Relaxed structures from a DFT study of Be on Rh's site at the coherent twin boundary on (111) in Rh (Fm-3m)

They can include metastable forms and reference structures, such as a clean host or a free molecule. Learned potentials proposed many of the starting structures, and made any amorphous part.

A guest at one site (BeRh191), relaxed in r2SCAN:
192
Lattice="8.0634 -4.6554 0 0 9.3109 0 0 0 35.1183" pbc="T T T"
Rh 6.742 -2.366 -0.002
Rh 4.032 -2.328 -0.002
Be 0 0 -0.002
Rh 2.643 0 -0.002
Rh 5.376 0 -0.002
Rh 1.322 2.289 -0.002
Rh 4.032 2.328 -0.002
Rh 6.742 2.366 -0.002
Rh 0 4.655 -0.002
Rh 2.688 4.655 -0.002
Rh 5.42 4.655 -0.002
Rh 1.322 7.022 -0.002
Rh 5.379 -3.106 2.183
Rh 1.325 -0.765 2.163
Rh 4.03 -0.78 2.184
Rh 6.724 -0.776 2.184
Rh 0 1.53 2.163
Rh 2.684 1.55 2.183
Rh 5.373 1.556 2.184
Rh 1.34 3.88 2.184
Rh 4.034 3.876 2.184
Rh 6.738 3.89 2.163
Rh 0 6.211 2.183
Rh 2.69 6.211 2.184
Rh 6.722 -3.881 4.38
Rh 2.687 -1.551 4.385
Rh 5.38 -1.553 4.381
Rh 1.341 0.774 4.38
Rh 4.028 0.772 4.381
Rh 6.718 0.781 4.381
Rh 0 3.103 4.385
Rh 2.683 3.102 4.381
Rh 5.376 3.104 4.385
Rh 1.345 5.436 4.381
Rh 4.035 5.428 4.381
Rh 0 7.762 4.38
Rh 4.029 -2.326 6.564
Rh 6.718 -2.328 6.572
Rh 0 0 6.565
Rh 2.688 0.001 6.572
Rh 5.376 0 6.571
Rh 1.345 2.327 6.572
Rh 4.035 2.33 6.564
Rh 6.72 2.327 6.572
Rh 0 4.652 6.564
Rh 2.688 4.655 6.571
Rh 5.375 4.657 6.572
Rh 1.343 6.982 6.572
Rh 5.375 -3.103 8.77
Rh 1.343 -0.775 8.771
Rh 4.031 -0.776 8.772
Rh 6.72 -0.777 8.772
Rh 0 1.551 8.771
Rh 2.688 1.552 8.77
Rh 5.376 1.552 8.772
Rh 1.344 3.879 8.772
Rh 4.033 3.88 8.772
Rh 6.721 3.88 8.771
Rh 0 6.207 8.77
Rh 2.687 6.208 8.772
Rh 4.031 -2.327 10.973
Rh 6.72 -2.328 10.974
Rh 0 0 10.973
Rh 2.688 0 10.974
Rh 5.376 0 10.971
Rh 1.344 2.328 10.974
Rh 4.032 2.328 10.973
Rh 6.719 2.328 10.974
Rh 0 4.655 10.973
Rh 2.688 4.655 10.971
Rh 5.376 4.655 10.974
Rh 1.344 6.983 10.974
Rh 6.719 -3.879 13.162
Rh 2.688 -1.552 13.162
Rh 5.376 -1.552 13.162
Rh 1.344 0.776 13.162
Rh 4.032 0.776 13.162
Rh 6.719 0.776 13.162
Rh 0 3.104 13.162
Rh 2.688 3.104 13.162
Rh 5.376 3.104 13.162
Rh 1.344 5.431 13.162
Rh 4.032 5.431 13.162
Rh 0 7.759 13.162
Rh 5.376 -3.104 15.36
Rh 1.344 -0.776 15.36
Rh 4.032 -0.776 15.36
Rh 6.72 -0.776 15.36
Rh 0 1.552 15.36
Rh 2.688 1.552 15.36
Rh 5.375 1.552 15.36
Rh 1.344 3.88 15.36
Rh 4.032 3.879 15.36
Rh 6.719 3.879 15.36
Rh 0 6.208 15.36
Rh 2.688 6.207 15.36
Rh 4.032 -2.328 17.557
Rh 6.72 -2.328 17.557
Rh 0 0 17.557
Rh 2.688 0 17.557
Rh 5.376 0 17.557
Rh 1.344 2.328 17.557
Rh 4.032 2.328 17.557
Rh 6.72 2.328 17.557
Rh 0 4.655 17.557
Rh 2.688 4.655 17.557
Rh 5.376 4.655 17.557
Rh 1.344 6.983 17.557
Rh 6.719 -3.879 19.754
Rh 2.688 -1.552 19.754
Rh 5.375 -1.552 19.754
Rh 1.344 0.776 19.754
Rh 4.032 0.776 19.754
Rh 6.72 0.776 19.754
Rh 0 3.103 19.754
Rh 2.688 3.104 19.754
Rh 5.376 3.104 19.754
Rh 1.344 5.431 19.754
Rh 4.032 5.432 19.754
Rh 0 7.759 19.754
Rh 5.376 -3.104 21.952
Rh 1.344 -0.776 21.952
Rh 4.032 -0.776 21.952
Rh 6.719 -0.776 21.952
Rh 0 1.552 21.952
Rh 2.688 1.552 21.952
Rh 5.376 1.552 21.952
Rh 1.344 3.88 21.952
Rh 4.032 3.88 21.952
Rh 6.719 3.879 21.952
Rh 0 6.207 21.952
Rh 2.688 6.207 21.952
Rh 4.032 -2.328 24.141
Rh 6.719 -2.328 24.14
Rh 0 0 24.141
Rh 2.688 0 24.14
Rh 5.376 0 24.143
Rh 1.344 2.328 24.14
Rh 4.031 2.327 24.141
Rh 6.72 2.328 24.14
Rh 0 4.656 24.141
Rh 2.688 4.655 24.143
Rh 5.376 4.656 24.14
Rh 1.344 6.983 24.14
Rh 6.721 -3.88 26.343
Rh 2.688 -1.552 26.344
Rh 5.376 -1.552 26.342
Rh 1.343 0.775 26.343
Rh 4.031 0.776 26.342
Rh 6.72 0.777 26.342
Rh 0 3.104 26.344
Rh 2.687 3.103 26.342
Rh 5.375 3.103 26.344
Rh 1.344 5.432 26.342
Rh 4.033 5.431 26.342
Rh 0 7.76 26.343
Rh 6.72 -2.327 28.541
Rh 0 0 28.548
Rh 2.688 -0.001 28.541
Rh 5.376 0 28.542
Rh 1.343 2.328 28.541
Rh 6.718 2.328 28.541
Rh 2.688 4.655 28.542
Rh 5.375 4.654 28.541
Rh 1.345 6.984 28.541
Rh 4.035 -2.33 28.55
Rh 4.029 2.326 28.55
Rh 0 4.659 28.55
Rh 5.376 -3.104 30.728
Rh 1.341 -0.774 30.734
Rh 4.028 -0.772 30.733
Rh 6.718 -0.781 30.733
Rh 0 1.549 30.734
Rh 2.687 1.551 30.728
Rh 5.38 1.553 30.733
Rh 1.345 3.875 30.733
Rh 4.035 3.883 30.733
Rh 6.722 3.881 30.734
Rh 0 6.208 30.728
Rh 2.683 6.208 30.733
Rh 5.373 -1.556 32.929
Rh 2.684 -1.55 32.93
Rh 4.03 0.78 32.929
Rh 6.724 0.776 32.929
Rh 0 3.1 32.93
Rh 2.69 3.1 32.929
Rh 5.379 3.106 32.93
Rh 1.34 5.431 32.929
Rh 4.034 5.435 32.929
Rh 6.738 -3.89 32.951
Rh 1.325 0.765 32.951
Rh 0 7.78 32.951
